Relaxed surfaces of SiP (P4/m)

Miller indices refer to the conventional cell with roughly a = 13.1 Å, c = 3.5 Å. A slab's termination, or an adsorbate's site, needn't be the most stable one. Unless it was free, the lattice is the bulk crystal's, which may come from another functional.

A (100) slab (12 P and 12 Si atoms), relaxed in r2SCAN:
24
Lattice="3.5019 0 0 0 13.1147 0 0 0 24.9694" pbc="T T F"
P 0 10.978 6.838
Si 1.751 12.386 6.994
P 1.751 2.779 8.851
Si 1.751 0.503 9.026
Si 0 10.795 9.102
P 1.751 9.468 9.681
Si 0 3.344 10.172
P 0 12.808 10.192
P 0 5.614 10.392
Si 1.751 5.579 11.841
Si 1.751 9.618 11.951
P 0 2.314 12.197
P 0 10.801 12.772
Si 1.751 3.496 13.018
Si 1.751 7.536 13.129
P 0 7.501 14.577
P 0 0.306 14.778
Si 0 9.77 14.797
P 1.751 3.647 15.288
Si 0 2.32 15.868
Si 1.751 12.612 15.944
P 1.751 10.336 16.118
Si 1.751 0.729 17.975
P 0 2.137 18.131

A (111) slab (48 P and 48 Si atoms), relaxed in r2SCAN:
96
Lattice="13.5742 0 0 0.9034 13.5441 0 0 0 26.4025" pbc="T T F"
P 9.731 2.068 6.393
P 13.707 2.557 6.645
P 7.852 13.475 6.907
P 9.779 12.165 7.157
Si 10.818 8.136 7.415
Si 11.581 2.06 7.508
P 12.456 9.516 7.455
Si 8.799 0.759 7.867
P 1.706 1.524 7.937
Si 2.769 12.812 8.009
P 8.752 8.711 8.203
Si 4.692 11.699 8.17
Si 12.679 3.945 8.256
Si 11.616 6.125 8.394
Si 6.876 12.348 8.625
P 1.104 11.471 8.741
Si 8.787 10.949 8.804
P 12.02 0.481 9.032
P 4.513 9.619 8.971
Si 12.769 8.099 9.148
Si 2.322 9.657 9.099
Si 0.354 1.445 9.744
P 9.811 5.604 9.666
P 1.393 7.786 9.805
P 8.635 1.529 10.002
Si 9.541 7.808 10.135
P 13.743 3.653 10.238
P 6.393 13.416 10.59
Si 10.784 1.292 10.706
P 11.482 8.761 10.901
P 9.566 11.364 10.909
Si 1.931 11.712 10.92
Si 3.987 10.457 11.113
Si 8.588 13.409 11.177
P 1.253 0.359 11.526
Si 11.922 3.23 11.515
P 7.794 8.075 11.562
Si 10.707 5.197 11.692
Si 5.936 11.578 11.862
Si 1.437 8.551 11.957
Si 7.955 10.288 12.086
P 13.993 10.565 12.173
P 12.045 13.219 12.244
Si 11.816 7.162 12.454
P 3.638 8.666 12.507
P 8.825 4.864 12.904
Si 13.095 0.56 12.99
P 13.989 6.912 13.116
P 7.738 0.716 13.287
Si 8.633 7.067 13.413
P 12.903 2.763 13.498
Si 9.911 0.465 13.949
P 5.419 12.506 13.895
P 10.586 7.953 14.159
P 8.638 10.607 14.229
Si 1.102 10.884 14.317
Si 7.62 12.62 14.446
Si 3.121 9.593 14.541
Si 11.02 2.431 14.711
P 1.263 13.097 14.841
Si 9.806 4.398 14.888
P 6.901 7.269 14.877
Si 14.043 7.763 15.226
Si 5.07 10.715 15.29
Si 7.126 9.46 15.482
P 13.065 9.807 15.494
P 11.149 12.411 15.501
Si 10.943 6.336 15.697
P 2.664 7.755 15.813
P 7.985 3.975 16.164
Si 13.09 13.364 16.267
P 13.092 6.098 16.401
P 7.664 13.386 16.598
P 11.916 2.023 16.737
Si 7.8 6.183 16.658
Si 6.735 11.515 17.304
Si 9.862 13.072 17.255
P 9.708 7.147 17.37
P 4.544 11.553 17.431
Si 13.845 10.222 17.599
P 7.953 9.7 17.661
Si 2.181 8.824 17.777
Si 10.111 1.503 18.009
Si 9.048 3.683 18.147
Si 4.365 9.473 18.233
P 13.879 12.461 18.2
Si 6.288 8.359 18.393
P 6.448 6.104 18.465
Si 12.929 6.868 18.535
Si 10.147 5.568 18.894
P 10.175 11.656 18.947
Si 11.813 13.036 18.987
P 12.853 9.007 19.246
P 1.205 7.697 19.496
P 8.021 5.071 19.758
P 11.997 5.56 20.009

A (231) slab (60 P and 60 Si atoms), relaxed in r2SCAN:
120
Lattice="14.8677 0 0 4.9491 16.0584 0 0 0 26.4276" pbc="T T F"
P 15.054 6.233 7.125
P 4.375 6.224 7.335
Si 19.002 13.62 7.317
Si 13.758 4.569 7.383
P 14.61 2.503 7.491
Si 6.452 13.669 7.509
Si 12.722 1.301 7.704
P 11.576 4.838 7.71
P 6.549 5.902 7.659
Si 10.99 2.69 7.815
P 7.582 0.925 7.947
P 6.742 9.556 7.931
P 5.739 2.345 8.134
Si 4.527 9.691 8.15
P 18.182 11.623 8.181
P 6.365 15.784 8.344
P 17.619 15.223 8.425
Si 8.909 2.533 8.858
Si 7.036 4.038 8.989
Si 3.747 7.613 8.986
Si 6.888 7.574 9.126
P 9.828 14.874 9.165
Si 15.228 6.323 9.326
Si 5.125 12.537 9.307
Si 6.063 0.628 9.559
Si 14.372 3.164 9.72
P 16.522 8.139 9.707
Si 19.447 15.638 9.728
Si 12.466 4.671 9.87
Si 6.465 10.697 9.87
Si 7.937 15.647 9.976
P 8.939 7.573 10.128
P 16.201 4.448 10.155
P 13.24 6.763 10.371
P 8.565 11.21 10.473
P 5.231 7.282 10.618
P 3.025 1.696 10.81
P 9.791 2.107 10.918
P 14.129 1.363 11.101
P 4.666 13.818 11.098
P 6.897 4.508 11.209
Si 10.666 4.172 11.35
Si 8.814 5.718 11.476
Si 5.364 9.32 11.505
P 6.565 0.724 11.741
Si 8.685 9.259 11.651
Si 6.824 14.325 11.654
Si 16.881 8.14 11.948
Si 7.835 2.576 11.962
Si 1.251 1.436 12.206
P 3.319 9.982 12.246
Si 15.914 4.974 12.34
Si 8.035 12.431 12.308
Si 4.526 1.426 12.467
Si 14.072 6.489 12.468
P 10.664 9.34 12.745
P 2.911 6.212 12.751
P 14.885 8.571 12.972
P 10.136 12.946 12.961
P 6.933 8.983 13.082
P 4.615 3.496 13.345
P 11.531 3.907 13.456
P 6.361 15.591 13.466
P 15.751 3.138 13.682
P 8.637 6.266 13.677
Si 12.343 5.99 13.959
Si 7.022 11.053 13.961
Si 3.513 0.048 14.12
Si 10.501 7.505 14.088
P 8.229 2.496 14.181
Si 10.297 11.042 14.221
Si 9.535 4.339 14.48
Si 3.713 9.902 14.466
P 4.983 11.755 14.687
Si 2.863 3.219 14.777
Si 9.673 14.212 14.774
Si 6.184 3.158 14.922
Si 2.734 6.761 14.952
Si 15.75 8.307 15.077
P 4.651 7.97 15.219
P 12.287 11.116 15.327
P 11.831 14.719 15.329
P 16.624 10.371 15.509
P 8.523 10.783 15.618
P 6.317 5.196 15.809
P 2.983 1.268 15.954
P 13.175 5.716 16.057
P 2.609 4.905 16.3
P 10.214 8.03 16.273
Si 8.56 12.89 16.452
Si 5.082 1.781 16.558
Si 13.95 7.807 16.558
P 9.893 4.339 16.721
Si 12.043 9.315 16.708
Si 11.918 12.899 16.7
Si 5.485 11.85 16.869
Si 11.187 6.155 17.101
Si 11.372 16 17.12
Si 4.66 4.905 17.302
P 6.669 13.662 17.262
Si 7.801 4.865 17.441
Si 4.512 8.44 17.438
Si 17.506 9.945 17.569
P 13.746 13.314 18.003
P 10.132 12.753 18.083
P 8.233 0.856 18.246
Si 7.021 2.787 18.278
P 5.809 10.134 18.294
P 4.806 2.922 18.496
P 3.965 11.553 18.481
Si 15.425 9.788 18.612
P 14.84 7.641 18.718
Si 13.694 11.177 18.723
P 4.998 6.577 18.769
P 11.806 9.975 18.937
Si 10.045 14.868 18.918
Si 12.657 7.91 19.044
P 7.173 6.254 19.092
Si 12.362 14.917 19.111
P 11.361 6.245 19.303

A (121) slab (48 P and 48 Si atoms), relaxed in r2SCAN:
96
Lattice="13.5742 0 0 1.8069 14.7575 0 0 0 25.1533" pbc="T T F"
P 2.94 5.949 6.592
Si 15.154 13.388 7.105
P 6.563 1.174 7.18
P 4.573 2.405 7.173
P 5.04 5.98 7.293
P 5.696 13.481 7.428
Si 2.351 9.409 7.842
Si 9.692 3.261 7.941
Si 11.603 2.107 8.011
P 4.595 9.556 8.002
P 14.602 11.208 7.974
Si 3.704 13.926 8.13
P 9.955 5.465 8.228
Si 1.874 7.103 8.159
P 13.333 3.524 8.346
Si 12.152 5.384 8.342
Si 4.778 0.516 8.366
P 13.561 14.66 8.403
Si 5.499 4.043 8.485
Si 7.502 2.726 8.558
P 13.177 7.317 8.561
Si 4.835 7.464 8.969
P 1.511 1.071 9.227
Si 2.536 12.206 9.374
Si 3.92 10.433 9.966
Si 13.147 0.35 10.136
P 2.991 6.788 10.065
P 6.646 7.518 10.376
Si 12.548 3.829 10.545
Si 10.479 5.088 10.492
P 4.918 0.297 10.603
P 8.047 2.106 10.688
P 4.851 4.125 10.662
Si 13.095 7.125 10.846
Si 2.727 0.677 11.073
Si 2.666 8.725 11.115
P 5.79 11.014 11.079
P 15.088 13.09 11.17
Si 5.874 2.209 11.339
Si 6.493 5.492 11.444
P 10.889 7.142 11.437
Si 8.519 4.181 11.519
P 14.074 5.192 11.537
P 12.295 1.839 11.633
P 14.036 9.051 11.586
Si 5.893 8.937 12.005
P 2.397 2.579 12.216
Si 3.396 13.722 12.268
P 3.927 8.28 12.937
Si 4.735 11.895 12.885
Si 0.431 1.923 13.148
P 7.604 9.021 13.52
P 5.862 1.809 13.568
P 5.824 5.668 13.616
Si 11.38 6.679 13.634
P 9.01 3.718 13.716
Si 13.405 5.368 13.709
Si 14.025 8.651 13.815
Si 3.658 2.135 14.038
P 6.618 12.527 13.983
Si 3.597 10.182 14.08
P 2.341 14.603 14.074
Si 6.803 3.735 14.307
P 1.473 6.735 14.492
P 11.852 8.754 14.466
P 1.406 10.563 14.55
Si 7.35 7.031 14.608
Si 9.419 5.771 14.661
P 13.252 3.341 14.777
Si 6.751 10.51 15.017
P 3.333 4.071 15.088
Si 2.404 0.427 15.187
Si 5.595 13.411 15.78
P 4.814 9.789 15.927
Si 1.489 3.395 16.184
P 6.722 3.543 16.592
Si 12.396 8.134 16.595
Si 14.4 6.817 16.668
Si 7.746 5.475 16.811
P 6.566 7.335 16.807
Si 1.546 10.344 16.787
P 8.145 10.958 16.751
P 9.943 5.395 16.926
Si 4.451 3.756 16.995
Si 4.427 11.691 17.023
Si 8.295 8.752 17.143
P 1.729 1.304 17.151
Si 10.206 7.598 17.212
P 7.104 14.409 17.18
Si 3.973 1.451 17.312
P 2.435 12.136 17.725
P 1.284 4.88 17.86
P 1.751 8.455 17.981
P 13.335 9.686 17.973
Si 6.551 12.229 18.048
P 3.384 4.911 18.561

A (131) slab (48 P and 48 Si atoms), relaxed in r2SCAN:
96
Lattice="13.5742 0 0 2.7103 16.5837 0 0 0 24.1368" pbc="T T F"
P 14.229 10.655 6.192
P 2.746 2.746 6.987
P 1.993 5.82 6.977
P 5.335 15.753 7.264
P 7.368 14.647 7.37
Si 7.834 0.428 7.69
Si 0.659 3.96 7.725
P 8.281 2.636 7.788
P 11.773 4.315 7.782
Si 10.506 2.505 7.899
Si 14.166 9.378 7.89
Si 14.038 12.054 7.961
P 4.682 12.16 8.058
Si 12.397 15.855 8.173
P 11.513 0.579 8.264
Si 3.461 1.022 8.296
Si 8.331 16.478 8.406
Si 3.015 4.426 8.452
Si 1.677 7.385 8.59
Si 5.625 14.053 8.695
Si 2.669 12.609 8.826
P 12.505 13.734 8.828
P 3.671 8.199 9.444
P 13.297 10.556 9.538
P 15.934 14.733 9.453
P 4.918 4.787 9.598
P 1.262 3.927 9.851
Si 8.674 2.457 10.088
Si 11.32 4.466 10.067
Si 14.342 6.06 10.317
Si 10.699 1.187 10.375
P 3.036 1.451 10.47
Si 15.233 11.242 10.503
Si 13.997 14.261 10.505
P 12.148 6.511 10.576
P 8.959 16.112 10.572
P 9.105 4.63 10.659
Si 4.022 6.463 10.9
P 5.801 14.251 10.936
Si 4.702 2.942 10.957
P 12.254 2.679 11.103
Si 6.713 1.673 11.221
Si 2.908 9.425 11.22
Si 3.602 14.724 11.313
Si 6.827 16.236 11.311
P 13.212 15.975 11.795
P 0.577 0.227 12.041
P 14.186 12.557 12.023
P 2.133 5.986 12.096
P 4.809 10.239 12.114
P 5.783 6.821 12.342
Si 12.168 6.56 12.826
Si 1.819 8.072 12.824
Si 9.571 4.539 12.916
Si 2.512 13.371 12.917
P 4.031 3.534 13.034
Si 11.582 3.27 13.18
P 13.194 8.545 13.201
Si 14.972 16.333 13.236
P 7.179 1.583 13.477
P 10.036 6.685 13.564
Si 4.998 8.535 13.631
Si 3.762 11.554 13.633
P 6.847 16.286 13.561
P 13.249 4.761 13.667
Si 1.942 0.153 13.82
Si 5.586 5.025 13.762
Si 7.611 3.756 14.049
Si 4.965 1.746 14.07
P 1.448 2.286 14.285
P 11.367 1.425 14.539
P 5.698 12.24 14.599
P 3.061 8.063 14.683
P 15.323 14.598 14.693
P 6.49 9.062 15.308
Si 2.751 10.187 15.311
Si 13.37 8.743 15.442
Si 3.744 15.412 15.547
Si 13.269 1.786 15.684
Si 10.664 6.318 15.731
Si 12.824 5.19 15.84
P 4.772 5.633 15.873
Si 6.598 6.941 15.963
P 14.313 10.636 16.079
Si 5.779 3.707 16.237
Si 4.957 10.742 16.176
Si 4.828 13.418 16.246
P 8.004 3.576 16.349
P 4.511 1.898 16.355
Si 2.051 2.252 16.411
Si 8.451 5.785 16.447
P 11.627 8.149 16.766
P 13.66 7.043 16.873
P 13.539 3.466 17.15
P 0.718 0.393 17.16
P 4.766 12.141 17.945

A (301) slab (48 P and 48 Si atoms), relaxed in r2SCAN:
96
Lattice="13.1147 0 0 0 16.8038 0 0 0 24.2805" pbc="T T F"
P 2.586 0.269 6.488
P 11.794 11.865 6.747
P 0.679 5.321 6.791
P 10.145 13.223 6.813
P 4.666 16.139 6.922
Si 0.572 7.715 7.037
P 2.478 13.321 6.987
Si 0.433 13.282 7.657
Si 3.142 2.035 7.839
Si 2.312 4.285 7.814
P 7.501 3.848 7.934
Si 2.826 15.295 7.888
Si 7.391 1.633 8.013
P 12.562 15.22 8.219
Si 5.206 0.98 8.393
Si 9.648 3.968 8.44
P 10.363 6.052 8.434
Si 12.642 6.266 8.532
P 2.16 8.677 8.466
Si 10.68 14.109 8.791
Si 9.199 0.729 8.934
Si 12.505 11.553 8.88
P 10.871 2.227 9.067
P 3.715 5.437 9.073
P 2.052 2.17 9.808
Si 0.711 9.818 9.81
Si 2.344 7.014 9.98
P 9.305 15.555 9.952
P 2.637 15.203 10.145
Si 7.531 3.774 10.271
P 10.98 12.416 10.286
Si 0.364 15.226 10.264
P 5.364 0.573 10.615
Si 3.478 3.76 10.593
P 0.362 6.113 10.607
Si 9.789 6.176 10.643
P 7.511 6.008 10.81
Si 3.12 0.456 10.894
P 12.666 0.381 11.02
Si 9.628 2.792 10.966
Si 5.55 2.763 11.187
Si 12.721 8.18 11.168
P 10.431 8.292 11.174
P 2.111 10.996 11.193
Si 12.421 13.549 11.596
Si 10.678 16.285 11.646
P 3.694 7.626 11.719
P 10.809 4.519 11.828
P 2.305 4.238 12.452
P 9.421 1.132 12.561
Si 2.437 9.277 12.634
Si 0.693 12.012 12.685
P 2.683 0.466 13.107
Si 0.394 0.578 13.112
Si 7.564 5.995 13.093
P 11.004 14.566 13.087
Si 3.487 5.966 13.314
P 0.448 8.376 13.26
Si 9.995 8.302 13.387
P 5.604 2.75 13.471
Si 3.326 2.582 13.637
P 12.753 2.644 13.673
Si 9.636 4.998 13.687
P 7.75 8.185 13.666
Si 5.584 4.984 14.009
Si 12.751 10.335 14.017
P 2.135 13.146 13.994
P 10.478 10.359 14.136
Si 10.77 1.743 14.3
P 3.81 10.006 14.328
P 11.062 6.588 14.473
Si 12.404 15.743 14.471
P 9.4 3.32 15.207
P 2.244 6.531 15.214
Si 3.916 8.029 15.346
Si 0.61 14.009 15.401
Si 2.435 11.452 15.49
Si 0.472 2.491 15.749
P 10.954 0.081 15.814
P 2.752 2.706 15.847
Si 3.467 4.79 15.841
Si 7.909 7.778 15.887
P 0.552 10.342 16.061
P 5.613 4.909 16.347
Si 5.724 7.125 16.268
Si 9.972 6.723 16.441
Si 10.289 10.266 16.393
Si 10.803 4.473 16.467
Si 12.682 12.28 16.623
Si 12.543 1.043 17.243
P 10.637 12.241 17.294
P 8.449 9.422 17.358
P 12.436 3.437 17.49
P 2.97 12.339 17.467
P 1.32 13.696 17.533
P 10.529 8.489 17.792

A (201) slab (48 P and 48 Si atoms), relaxed in r2SCAN:
96
Lattice="13.1147 0 0 0 14.8677 0 0 0 25.8655" pbc="T T F"
P 3.266 1.23 6.556
P 3.653 4.844 6.848
P 2.836 12.31 6.951
P 1.38 7.672 7.101
P 5.26 0.183 7.185
Si 0.787 12.433 7.431
Si 12.429 10.684 7.68
Si 3.265 14.283 7.85
P 12.949 14.478 7.781
Si 3.602 3.011 8.021
P 0.229 5.864 8.051
Si 2.486 6.071 8.203
Si 7.614 2.857 8.625
Si 5.531 1.845 8.704
P 7.531 5.079 8.706
Si 0.603 9.061 8.752
Si 11.218 13.585 8.838
Si 9.64 2.019 8.891
Si 9.662 5.265 9.3
P 10.99 11.459 9.252
P 11.056 3.583 9.674
Si 12.614 7.23 9.719
P 10.314 7.329 9.692
P 9.552 14.796 9.696
P 2.305 3.034 9.907
Si 0.529 14.281 9.971
P 3.659 6.573 10.054
P 2.802 14.118 10.056
P 2.153 9.86 10.225
Si 3.287 1.268 10.935
P 5.567 1.341 10.928
Si 12.409 12.418 10.892
P 12.801 1.232 11.024
Si 7.582 4.667 11.019
Si 3.516 4.549 11.078
Si 2.304 7.862 11.309
Si 10.806 0.302 11.564
Si 9.722 3.694 11.597
Si 5.599 3.499 11.66
Si 0.66 10.662 11.73
P 0.3 6.91 11.811
P 7.457 6.762 11.947
Si 9.722 7.025 11.882
P 11.057 13.163 12.587
P 9.497 1.714 12.731
Si 12.608 8.817 12.73
P 10.772 5.264 12.847
P 10.338 9.008 12.755
P 2.343 4.634 13.019
P 2.777 0.89 13.111
Si 0.507 1.082 13.135
P 3.618 8.184 13.134
P 2.058 11.603 13.279
P 5.657 3.137 13.919
Si 3.392 2.874 13.984
P 12.815 2.988 14.054
Si 12.455 14.104 14.136
Si 7.516 6.399 14.205
Si 3.393 6.205 14.269
Si 2.309 9.596 14.302
Si 10.81 2.036 14.556
Si 5.533 5.231 14.847
Si 9.599 5.349 14.788
P 0.313 8.666 14.841
P 7.548 8.558 14.938
Si 9.828 8.63 14.93
Si 0.706 12.348 14.973
P 10.961 0.038 15.641
P 9.455 3.326 15.811
P 10.313 10.648 15.809
Si 12.586 10.485 15.895
P 10.81 6.864 15.958
Si 0.5 2.668 16.147
P 2.8 2.57 16.174
P 2.058 6.316 16.191
P 3.563 9.97 16.17
Si 3.453 4.633 16.566
P 2.125 13.307 16.614
Si 3.475 7.88 16.974
Si 1.897 11.181 17.027
Si 12.511 0.837 17.114
P 5.584 4.819 17.159
Si 5.5 7.041 17.241
Si 7.584 8.053 17.161
Si 10.629 3.828 17.663
P 12.885 4.034 17.815
Si 9.513 6.887 17.844
Si 9.849 10.483 18.016
P 0.165 10.288 18.085
Si 0.686 14.082 18.186
Si 12.328 12.333 18.434
P 7.855 9.715 18.681
P 11.734 2.227 18.764
P 10.279 12.456 18.915
P 9.462 5.054 19.018
P 9.848 8.668 19.31

A (141) slab (60 P and 60 Si atoms), relaxed in r2SCAN:
120
Lattice="13.5742 0 0 3.6138 18.8455 0 0 0 27.2608" pbc="T T F"
P 5.627 12.957 6.83
Si 4.135 11.026 7.159
P 6.333 9.827 7.395
P 1.037 1.316 7.83
P 14.074 11.573 7.945
P 5.478 6.35 8.322
P 10.78 9.703 8.324
Si 13.008 9.78 8.334
Si 4.96 14.248 8.459
Si 6.112 11.637 8.643
P 7.453 5.172 8.711
Si 10.517 7.521 8.681
P 14.156 7.956 8.928
Si 12.449 6.52 9.083
Si 6.41 8.319 9.077
P 6.623 15.619 9.136
Si 0.584 2.824 9.455
Si 8.397 7.079 9.541
P 4.047 11.227 9.49
Si 0.933 0.157 9.609
P 4.719 2.977 9.635
P 7.845 12.228 9.933
P 12.593 4.528 10.061
Si 5.673 4.931 10.051
Si 13.917 11.957 10.116
Si 3.547 13.329 10.079
Si 2.734 3.583 10.304
P 14.953 13.983 10.311
P 2.411 5.769 10.648
Si 11.342 9.98 10.579
Si 5.63 17.11 10.573
P 11.742 12.221 10.785
Si 6.841 14.048 10.833
Si 13.413 8.794 10.973
P 13.442 1.397 11.103
P 5.782 9.11 11.111
P 14.949 10.393 11.44
Si 7.469 10.605 11.492
P 7.473 18.089 11.529
Si 14.016 5.356 11.669
P 8.955 7.137 11.755
Si 9.463 9.358 11.915
P 4.841 13.707 11.903
Si 1.687 2.337 12.075
P 5.795 5.446 12.244
P 8.541 14.669 12.191
Si 4.484 15.9 12.322
Si 6.787 7.484 12.352
Si 3.617 6.014 12.533
Si 14.845 14.391 12.54
P 13.196 7.236 12.648
P 15.864 16.417 12.672
Si 12.231 12.426 12.982
Si 2.965 0.667 13.062
P 3.319 8.184 13.052
P 12.649 14.67 13.129
Si 7.694 16.51 13.186
P 14.166 3.832 13.37
Si 14.239 11.218 13.419
P 6.779 11.508 13.448
P 15.83 12.79 13.813
Si 8.37 13.079 13.842
P 4.829 1.62 13.891
Si 14.915 7.788 14.075
P 9.959 9.627 14.132
Si 2.456 4.785 14.199
P 5.716 16.113 14.209
Si 10.377 11.871 14.279
P 6.744 7.88 14.589
P 9.412 17.062 14.613
Si 7.763 9.906 14.72
Si 5.417 18.283 14.728
Si 4.55 8.397 14.939
Si 15.821 16.813 14.909
P 13.2 0.006 15.016
P 14.068 9.629 15.069
Si 3.734 3.115 15.186
Si 13.146 14.939 15.345
P 4.193 10.59 15.357
P 13.654 17.16 15.505
Si 4.979 0.095 15.592
P 1.562 6.209 15.732
Si 15.14 13.692 15.768
P 7.66 13.904 15.821
P 5.553 4.055 16.158
P 3.253 15.187 16.15
Si 9.195 15.503 16.288
Si 2.194 10.249 16.428
P 10.867 12.076 16.476
P 6.624 18.528 16.612
Si 3.405 7.187 16.688
Si 11.267 14.317 16.682
P 7.655 10.314 16.95
Si 2.687 1.868 16.956
Si 8.691 12.34 17.145
Si 13.322 0.52 17.21
P 6.402 0.923 17.2
Si 5.488 10.968 17.181
P 14.764 12.069 17.328
P 0.702 2.475 17.626
Si 4.487 5.294 17.651
Si 14.212 17.218 17.72
Si 4.836 2.628 17.806
P 4.987 13.071 17.77
P 2.412 8.678 18.125
Si 16.199 15.978 18.184
Si 10.159 17.777 18.178
P 8.452 16.342 18.333
P 11.542 0.279 18.549
Si 2.922 12.66 18.617
Si 12.092 16.776 18.58
Si 4.075 10.049 18.801
Si 9.601 14.517 18.927
P 11.828 14.594 18.936
P 3.557 17.948 18.939
P 8.535 12.724 19.316
P 4.383 4.136 19.431
P 16.276 14.47 19.866
Si 4.899 13.271 20.102
P 3.407 11.34 20.43

A (221) slab (48 P and 48 Si atoms), relaxed in r2SCAN:
96
Lattice="14.8677 0 0 3.2994 14.497 0 0 0 25.8908" pbc="T T F"
P 10.895 4.912 7.012
Si 12.512 6.62 7.634
Si 3.967 9.555 7.918
P 7.217 11.564 8.138
P 15.083 9.949 8.232
Si 17.105 11.002 8.321
P 13.591 13.846 8.276
Si 9.765 6.245 8.359
Si 15.895 7.874 8.403
P 14.65 6.043 8.53
P 9.011 10.115 8.501
P 3.188 7.561 8.648
P 7.606 6.617 8.722
P 17.283 13.092 8.652
Si 10.424 3.722 8.989
P 10.067 13.814 8.988
Si 10.956 1.332 9.077
Si 5.779 10.162 9.288
P 11.279 7.392 9.424
P 8.264 3.223 9.639
Si 8.835 12.081 9.618
Si 7.625 8.73 9.677
Si 15.361 13.322 9.732
Si 11.944 13.432 10.033
Si 15.398 9.702 10.502
Si 7.892 5.272 10.558
Si 11.198 5.361 10.552
Si 14.508 6.457 10.757
Si 2.381 8.186 10.781
P 11.954 0.776 10.961
P 11.905 11.392 11.087
P 13.599 8.497 11.175
P 4.99 10.959 11.271
P 13.203 4.751 11.416
P 15.525 11.787 11.428
Si 9.758 0.328 11.611
P 5.881 5.403 11.579
Si 8.606 2.352 11.733
P 1.656 6.251 11.775
P 8.299 12.406 11.77
P 7.935 8.624 11.917
P 9.566 5.851 12.009
Si 4.193 8.987 12.08
P 6.436 1.989 12.283
Si 6.985 10.651 12.295
Si 6.037 7.495 12.472
Si 13.576 11.817 12.549
Si 10.329 11.869 12.645
Si 9.508 3.96 13.245
Si 6.261 4.012 13.341
Si 13.8 8.334 13.419
Si 12.852 5.179 13.596
P 13.401 13.841 13.608
Si 15.644 6.843 13.81
P 10.271 9.979 13.881
P 11.902 7.206 13.974
P 11.538 3.424 14.121
P 3.313 9.579 14.115
Si 11.231 13.477 14.158
Si 6.78 1.005 14.28
P 13.957 10.427 14.312
P 4.312 4.043 14.463
P 6.634 11.079 14.475
P 14.847 4.871 14.62
P 6.238 7.333 14.716
P 7.932 4.438 14.804
P 4.584 0.556 14.93
Si 2.589 7.644 15.11
Si 5.329 9.373 15.134
Si 8.639 10.469 15.339
Si 11.946 10.557 15.333
Si 4.439 6.128 15.389
Si 7.893 2.398 15.858
Si 4.476 2.508 16.158
Si 12.212 7.1 16.213
Si 11.003 3.749 16.273
P 11.573 12.607 16.252
P 8.558 8.438 16.467
Si 14.058 5.668 16.603
Si 5.582 0 16.814
P 9.771 2.016 16.903
Si 9.413 12.108 16.902
P 2.555 2.738 17.239
P 16.65 8.269 17.243
P 12.232 9.213 17.169
P 10.826 5.715 17.389
P 5.188 9.786 17.361
Si 3.942 7.955 17.488
Si 10.072 9.585 17.532
P 6.247 1.984 17.615
Si 2.732 4.828 17.57
P 4.755 5.881 17.658
P 12.62 4.266 17.753
Si 15.87 6.275 17.973
Si 7.325 9.21 18.257
P 8.942 10.917 18.879

A (211) slab (48 P and 48 Si atoms), relaxed in r2SCAN:
96
Lattice="13.5742 0 0 -1.8069 14.7575 0 0 0 25.0889" pbc="T T F"
Si 2.953 1.839 6.61
P 3.421 13.779 6.791
Si 1.331 14.272 6.779
P 10.426 11.307 6.907
P 8.559 12.392 6.861
Si 12.57 6.589 7.025
P 8.966 2.186 7.149
P -0.255 2.896 7.398
P 9.677 4.313 7.366
Si 0.607 4.961 7.413
Si 4.904 0.981 7.788
Si 6.846 2.311 8.156
Si 11.812 4.552 8.274
P 0.327 12.885 8.311
Si 11.664 12.631 8.383
P 1.538 1.912 8.454
P -0.036 8.035 8.643
P 6.388 4.398 8.837
P 2.127 5.361 9.023
Si 8.604 13.042 9.014
P 10.435 14.37 9.039
Si 10.671 10.666 9.12
Si 8.654 1.467 9.306
Si 8.571 4.674 9.34
Si 0.376 14.708 9.664
P 4.384 0.458 9.997
Si 11.862 8.828 9.966
P 6.854 14.086 10.008
Si 2.123 3.37 10.073
Si 0.378 6.364 10.07
P 8.765 11.113 10.211
P 8.603 6.726 10.293
P 12.075 5.071 10.439
P 9.526 3.063 10.598
Si 10.789 6.9 10.84
Si 4.058 2.445 11.04
Si 5.936 3.827 10.991
Si 10.865 14.032 11.225
P 0.492 3.116 11.593
P -0.48 14.206 11.702
P -0.713 9.848 11.781
P 5.399 5.857 11.885
P 11.466 0.983 12.039
Si 9.757 12.062 12.006
Si 7.882 2.982 12.096
P 1.314 6.861 12.068
Si 7.697 14.562 12.082
Si 7.583 6.312 12.303
Si 1.474 1.445 12.786
P 7.743 0.896 13.02
Si 1.175 4.775 12.993
P 11.165 6.774 13.05
Si -0.447 7.953 13.007
Si 11.067 10.452 13.083
P 3.658 1.899 13.204
P 7.963 12.667 13.308
P 7.73 8.309 13.387
P 8.565 4.641 13.496
Si 9.959 8.483 13.864
Si 4.999 5.312 14.049
Si 3.121 3.93 14.098
Si 11.842 0.856 14.249
P -0.469 4.693 14.491
P 10.556 2.686 14.65
P 0.454 1.031 14.796
P 12.059 11.401 14.878
Si 8.679 1.393 15.019
Si 6.934 4.387 15.016
P 4.673 7.299 15.092
P 0.397 8.429 15.08
Si 8.963 13.687 15.123
Si 6.874 7.807 15.425
Si 0.486 3.083 15.749
Si 0.403 6.29 15.783
P 10.39 8.144 16.05
Si 10.153 11.849 15.969
P 6.93 2.396 16.066
Si 12.221 9.472 16.075
P 2.669 3.359 16.252
P 7.286 14.48 16.446
P 7.519 5.845 16.635
Si 9.16 9.883 16.706
Si 10.819 3.205 16.815
P 6.923 9.63 16.778
Si 2.211 5.446 16.933
Si 4.153 6.776 17.301
Si 8.45 2.796 17.676
P 12.955 3.444 17.723
P 9.312 4.861 17.691
P 0.091 5.571 17.94
Si 10.062 1.168 18.064
P 12.265 10.123 18.228
P 10.398 11.208 18.182
Si 5.919 8.242 18.31
P 3.829 8.735 18.298
Si 6.104 5.918 18.479
